Relaxed crystal structures

NaCa8SmTi10Si10O50 (P1), relaxed in r2SCAN:
{"group": "P1", "cell": {"a": 5.45, "b": 7.446, "c": 24.067, "alpha": 82.04, "beta": 87.52, "gamma": 72.33}, "sites": [["Na", "1a", -0.0005, 0.0013, 0.0006], ["Ca", "1a", 0.1779, 0.1647, 0.1665], ["Ca", "1a", 0.1992, 0.8026, 0.5985], ["Ca", "1a", 0.3763, 0.9666, 0.7671], ["Ca", "1a", 0.3993, 0.6016, 0.1995], ["Ca", "1a", 0.5754, 0.7659, 0.3673], ["Ca", "1a", 0.6019, 0.4018, 0.7972], ["Ca", "1a", 0.8003, 0.2014, 0.3985], ["Ca", "1a", 0.9764, 0.3661, 0.5667], ["Sm", "1a", 0.7738, 0.5674, 0.9691], ["Ti", "1a", 0.0948, 0.5868, 0.0834], ["Ti", "1a", 0.1875, 0.484, 0.3829], ["Ti", "1a", 0.2866, 0.3849, 0.6827], ["Ti", "1a", 0.3911, 0.2694, 0.9855], ["Ti", "1a", 0.4868, 0.1834, 0.2832], ["Ti", "1a", 0.5874, 0.0847, 0.5827], ["Ti", "1a", 0.6929, 0.9886, 0.8828], ["Ti", "1a", 0.7869, 0.885, 0.183], ["Ti", "1a", 0.8875, 0.7844, 0.4828], ["Ti", "1a", 0.9864, 0.6865, 0.7824], ["Si", "1a", 0.0841, 0.9058, 0.2969], ["Si", "1a", 0.0917, 0.2663, 0.8697], ["Si", "1a", 0.2874, 0.7027, 0.8959], ["Si", "1a", 0.2907, 0.0621, 0.4691], ["Si", "1a", 0.4842, 0.5067, 0.4966], ["Si", "1a", 0.4942, 0.8564, 0.0693], ["Si", "1a", 0.6854, 0.3078, 0.098], ["Si", "1a", 0.6904, 0.6626, 0.6688], ["Si", "1a", 0.8845, 0.1067, 0.6964], ["Si", "1a", 0.8911, 0.4607, 0.2693], ["O", "1a", 0.0339, 0.8899, 0.7244], ["O", "1a", 0.0393, 0.7092, 0.1463], ["O", "1a", 0.0607, 0.2309, 0.715], ["O", "1a", 0.0759, 0.9091, 0.2288], ["O", "1a", 0.094, 0.2751, 0.9372], ["O", "1a", 0.1137, 0.9378, 0.451], ["O", "1a", 0.142, 0.4587, 0.0197], ["O", "1a", 0.1424, 0.2786, 0.4409], ["O", "1a", 0.1811, 0.3783, 0.2439], ["O", "1a", 0.1944, 0.5887, 0.5222], ["O", "1a", 0.2325, 0.689, 0.3251], ["O", "1a", 0.2351, 0.5056, 0.7467], ["O", "1a", 0.2607, 0.0299, 0.3154], ["O", "1a", 0.2804, 0.7063, 0.8279], ["O", "1a", 0.2991, 0.0592, 0.5372], ["O", "1a", 0.3246, 0.7291, 0.0503], ["O", "1a", 0.3387, 0.2621, 0.6189], ["O", "1a", 0.3536, 0.0757, 0.0426], ["O", "1a", 0.3819, 0.1828, 0.8445], ["O", "1a", 0.3957, 0.389, 0.1239], ["O", "1a", 0.4354, 0.3048, 0.3473], ["O", "1a", 0.441, 0.4892, 0.926], ["O", "1a", 0.4663, 0.8271, 0.9136], ["O", "1a", 0.4758, 0.5093, 0.4286], ["O", "1a", 0.5036, 0.8541, 0.1373], ["O", "1a", 0.5129, 0.5383, 0.6509], ["O", "1a", 0.538, 0.0595, 0.2195], ["O", "1a", 0.543, 0.8788, 0.6404], ["O", "1a", 0.5808, 0.9802, 0.4436], ["O", "1a", 0.5945, 0.1882, 0.7221], ["O", "1a", 0.6316, 0.2902, 0.5251], ["O", "1a", 0.6353, 0.1027, 0.9473], ["O", "1a", 0.6618, 0.6305, 0.5148], ["O", "1a", 0.6687, 0.3192, 0.0297], ["O", "1a", 0.6991, 0.6604, 0.7368], ["O", "1a", 0.7127, 0.3367, 0.2516], ["O", "1a", 0.7418, 0.867, 0.8178], ["O", "1a", 0.7455, 0.6767, 0.2405], ["O", "1a", 0.7813, 0.7684, 0.0427], ["O", "1a", 0.794, 0.9872, 0.3225], ["O", "1a", 0.8284, 0.0908, 0.1263], ["O", "1a", 0.8358, 0.9063, 0.5468], ["O", "1a", 0.8671, 0.4286, 0.1158], ["O", "1a", 0.8757, 0.1102, 0.6283], ["O", "1a", 0.8992, 0.4587, 0.3373], ["O", "1a", 0.918, 0.1383, 0.8521], ["O", "1a", 0.9394, 0.6624, 0.4189], ["O", "1a", 0.9395, 0.4807, 0.8402], ["O", "1a", 0.9804, 0.5801, 0.6433], ["O", "1a", 0.9937, 0.7774, 0.9199]]}

RbTiNbO5 (Pnma), relaxed in r2SCAN:
{"group": "Pnma", "cell": {"a": 6.454, "b": 3.807, "c": 19.049}, "sites": [["Rb", "4c", 0.2149, 0.25, 0.1938], ["Ti", "4c", 0.1804, 0.25, 0.5328], ["Nb", "4c", 0.2269, 0.25, 0.894], ["O", "4c", 0.0315, 0.25, 0.6163], ["O", "4c", 0.1587, 0.25, 0.8035], ["O", "4c", 0.2641, 0.25, 0.4234], ["O", "4c", 0.3556, 0.25, 0.0099], ["O", "4c", 0.4324, 0.25, 0.5706]]}

AgTiO(PO4) (Pna21), relaxed in r2SCAN:
{"group": "Pna2_1", "cell": {"a": 12.517, "b": 6.296, "c": 10.52}, "sites": [["Ag", "4a", 0.1117, 0.2478, 0], ["Ag", "4a", 0.1575, 0.8189, 0.3162], ["Ti", "4a", 0.1297, 0.5376, 0.6023], ["Ti", "4a", 0.2184, 0.7955, 0.8734], ["P", "4a", 0.026, 0.3469, 0.3313], ["P", "4a", 0.1834, 0.0436, 0.6046], ["O", "4a", 0.0106, 0.4181, 0.1923], ["O", "4a", 0.0332, 0.5414, 0.4202], ["O", "4a", 0.0659, 0.802, 0.8738], ["O", "4a", 0.1078, 0.2337, 0.6077], ["O", "4a", 0.1215, 0.8469, 0.5615], ["O", "4a", 0.1291, 0.2154, 0.3395], ["O", "4a", 0.2021, 0.5621, 0.7432], ["O", "4a", 0.2233, 0.5802, 0.0106], ["O", "4a", 0.2322, 0.0122, 0.7375], ["O", "4a", 0.2487, 0.0056, 0.9886]]}
